Relaxed structures: Fm-3m Al(100) on P42/mnm GeO2(100)

10 cells of Al(100) on 6 of GeO2(100), with [021] along [001]; the film is strained by −1.1% and −3.0% in the plane and +2.5% along its normal. The learned potential PET-MAD placed the film on the substrate, for up to three pairs of terminations. DFT then relaxed up to 6 Å on each side of the interface, with the rest of the substrate held and the rest of the film rigid, and the same atoms of each slab alone.

The interface (Al60Ge48O96), relaxed in r2SCAN+rVV10:
204
Lattice="8.6258 0 0 0 8.7991 0 0 0 43.2" pbc="T T F"
O 2.874 1.603 6.957
O 5.75 1.603 6.957
O 8.625 1.603 6.957
O 2.874 6.002 6.957
O 5.75 6.002 6.957
O 8.625 6.002 6.957
Ge 1.437 2.125 7.929
Ge 4.312 2.125 7.929
Ge 7.187 2.125 7.929
Ge 1.437 6.524 7.929
Ge 4.312 6.524 7.929
Ge 7.187 6.524 7.929
O 0 3.203 8.699
O 2.876 3.203 8.699
O 5.751 3.203 8.699
O 0 7.603 8.699
O 2.876 7.603 8.699
O 5.751 7.603 8.699
O 1.438 0.923 9.313
O 4.313 0.923 9.313
O 7.188 0.923 9.313
O 1.438 5.323 9.313
O 4.313 5.323 9.313
O 7.188 5.323 9.313
Ge 0 0.002 10.127
Ge 2.875 0.002 10.127
Ge 5.751 0.002 10.127
Ge 0 4.402 10.127
Ge 2.875 4.402 10.127
Ge 5.751 4.402 10.127
O 1.438 3.545 10.972
O 4.313 3.545 10.972
O 7.189 3.545 10.972
O 1.438 7.944 10.972
O 4.313 7.944 10.972
O 7.189 7.944 10.972
O 0 1.345 11.479
O 2.875 1.345 11.479
O 5.751 1.345 11.479
O 0 5.744 11.479
O 2.875 5.744 11.479
O 5.751 5.744 11.479
Ge 1.438 2.2 12.33
Ge 4.313 2.2 12.33
Ge 7.188 2.2 12.33
Ge 1.438 6.599 12.33
Ge 4.313 6.599 12.33
Ge 7.188 6.599 12.33
O 0 3.055 13.186
O 2.875 3.055 13.186
O 5.751 3.055 13.186
O 0 7.455 13.186
O 2.875 7.455 13.186
O 5.751 7.455 13.186
O 1.438 0.856 13.674
O 4.313 0.856 13.674
O 7.188 0.856 13.674
O 1.438 5.255 13.674
O 4.313 5.255 13.674
O 7.188 5.255 13.674
Ge 0 0 14.53
Ge 2.875 0 14.53
Ge 5.751 0 14.53
Ge 0 4.4 14.53
Ge 2.875 4.4 14.53
Ge 5.751 4.4 14.53
O 1.438 3.544 15.386
O 4.313 3.544 15.386
O 7.188 3.544 15.386
O 1.438 7.943 15.386
O 4.313 7.943 15.386
O 7.188 7.943 15.386
O 0 1.344 15.874
O 2.875 1.344 15.874
O 5.751 1.344 15.874
O 0 5.744 15.874
O 2.875 5.744 15.874
O 5.751 5.744 15.874
Ge 1.438 2.2 16.73
Ge 4.313 2.2 16.73
Ge 7.188 2.2 16.73
Ge 1.438 6.599 16.73
Ge 4.313 6.599 16.73
Ge 7.188 6.599 16.73
O 0 3.055 17.585
O 2.875 3.055 17.585
O 5.751 3.055 17.585
O 0 7.455 17.585
O 2.875 7.455 17.585
O 5.751 7.455 17.585
O 1.438 0.856 18.074
O 4.313 0.856 18.074
O 7.188 0.856 18.074
O 1.438 5.255 18.074
O 4.313 5.255 18.074
O 7.188 5.255 18.074
Ge 0 0 18.929
Ge 2.875 0 18.929
Ge 5.751 0 18.929
Ge 0 4.4 18.929
Ge 2.875 4.4 18.929
Ge 5.751 4.4 18.929
O 1.453 3.515 19.757
O 4.308 3.52 19.779
O 7.184 3.536 19.777
O 1.438 7.938 19.758
O 4.311 7.942 19.776
O 7.181 7.927 19.752
O 2.877 1.299 20.318
O 8.613 1.304 20.342
O 0.01 5.721 20.27
O 2.87 5.747 20.28
O 5.734 5.731 20.272
O 5.771 1.307 20.363
Ge 1.444 2.171 21.148
Ge 1.453 6.62 21.109
Ge 4.28 6.633 21.128
Ge 7.177 6.586 21.058
Ge 4.315 2.167 21.18
Ge 7.196 2.262 21.174
O 0.075 3.206 21.864
O 5.751 7.471 21.943
O 8.607 7.498 21.862
O 2.868 3.042 22.001
O 5.707 3.155 21.96
O 2.834 7.523 21.991
O 4.291 5.362 22.505
O 7.215 5.383 22.522
O 1.4 0.858 22.641
O 4.287 0.86 22.619
O 1.453 5.407 22.578
O 7.302 1.343 22.758
Ge 0.037 4.419 23.283
Ge 5.743 4.5 23.29
Ge 8.528 8.621 23.313
Ge 2.883 4.391 23.397
Ge 2.85 0.037 23.464
Ge 5.626 8.531 23.481
O 4.114 7.717 24.274
Al 7.131 1.417 24.678
O 1.543 8.079 24.686
O 2.928 1.286 24.933
O 0.139 2.036 25.21
O 5.674 2.33 25.156
O 6.228 6.862 25.565
Al 0.444 3.739 25.769
Al 4.4 6.775 25.835
Al 1.396 0.837 25.868
Al 5.619 3.997 25.864
Al 1.487 6.717 25.987
Al 4.233 1.664 26.093
Al 2.979 4.439 26.164
Al 7.564 5.795 26.29
Al 6.864 8.376 26.442
Al 2.68 8.398 28.085
Al 1.847 2.275 28.227
Al 0.097 7.557 28.219
Al 5.221 0.492 28.313
Al 7.861 1.429 28.324
Al 4.421 3.198 28.315
Al 6.999 4.03 28.272
Al 0.995 4.924 28.278
Al 3.592 5.841 28.366
Al 6.135 6.659 28.498
Al 0.996 0.524 30.287
Al 3.528 1.409 30.309
Al 6.144 2.259 30.34
Al 0.113 3.149 30.325
Al 2.692 4.045 30.327
Al 1.838 6.7 30.287
Al 5.295 4.886 30.366
Al 7.9 5.781 30.351
Al 4.408 7.606 30.354
Al 7.041 8.437 30.379
Al 5.283 0.52 32.352
Al 7.871 1.4 32.352
Al 1.833 2.28 32.352
Al 4.421 3.16 32.352
Al 7.009 4.04 32.352
Al 0.971 4.92 32.352
Al 3.558 5.8 32.352
Al 6.146 6.68 32.352
Al 0.108 7.56 32.352
Al 2.696 8.44 32.352
Al 0.967 0.519 34.403
Al 3.555 1.399 34.403
Al 6.143 2.279 34.403
Al 0.105 3.159 34.403
Al 2.692 4.039 34.403
Al 5.28 4.919 34.403
Al 7.868 5.799 34.403
Al 1.83 6.679 34.403
Al 4.417 7.559 34.403
Al 7.005 8.439 34.403
Al 5.281 0.519 36.463
Al 7.868 1.399 36.463
Al 1.83 2.279 36.463
Al 4.418 3.158 36.463
Al 7.006 4.038 36.463
Al 0.968 4.918 36.463
Al 3.555 5.798 36.463
Al 6.143 6.678 36.463
Al 0.105 7.558 36.463
Al 2.693 8.438 36.463

The strained slab of Fm-3m Al(100) alone (Al60), relaxed in r2SCAN+rVV10:
60
Lattice="8.6258 0 0 0 8.7991 0 0 0 24" pbc="T T F"
Al 1.036 0.325 6.978
Al 3.624 1.205 6.978
Al 6.212 2.085 6.978
Al 0.174 2.965 6.978
Al 2.762 3.845 6.978
Al 5.349 4.724 6.978
Al 7.937 5.604 6.978
Al 1.899 6.484 6.978
Al 4.487 7.364 6.978
Al 7.074 8.244 6.978
Al 5.349 0.325 9.004
Al 7.937 1.205 9.004
Al 1.899 2.085 9.004
Al 4.487 2.965 9.004
Al 7.075 3.845 9.004
Al 1.037 4.725 9.004
Al 3.624 5.604 9.004
Al 6.212 6.484 9.004
Al 0.174 7.364 9.004
Al 2.762 8.244 9.004
Al 1.037 0.325 11.041
Al 3.625 1.205 11.041
Al 6.212 2.085 11.041
Al 0.174 2.965 11.041
Al 2.762 3.845 11.041
Al 5.35 4.724 11.041
Al 7.938 5.604 11.041
Al 1.899 6.484 11.041
Al 4.487 7.364 11.041
Al 7.075 8.244 11.041
Al 5.35 0.325 13.022
Al 7.938 1.205 13.022
Al 1.9 2.085 13.022
Al 4.488 2.965 13.022
Al 7.075 3.845 13.022
Al 1.037 4.724 13.022
Al 3.625 5.604 13.022
Al 6.213 6.484 13.022
Al 0.175 7.364 13.022
Al 2.762 8.244 13.022
Al 1.034 0.324 15.072
Al 3.622 1.204 15.072
Al 6.209 2.084 15.072
Al 0.171 2.964 15.072
Al 2.759 3.844 15.072
Al 5.347 4.724 15.072
Al 7.934 5.603 15.072
Al 1.896 6.483 15.072
Al 4.484 7.363 15.072
Al 7.072 8.243 15.072
Al 5.347 0.323 17.132
Al 7.935 1.203 17.132
Al 1.897 2.083 17.132
Al 4.485 2.963 17.132
Al 7.073 3.843 17.132
Al 1.034 4.723 17.132
Al 3.622 5.603 17.132
Al 6.21 6.483 17.132
Al 0.172 7.363 17.132
Al 2.76 8.242 17.132
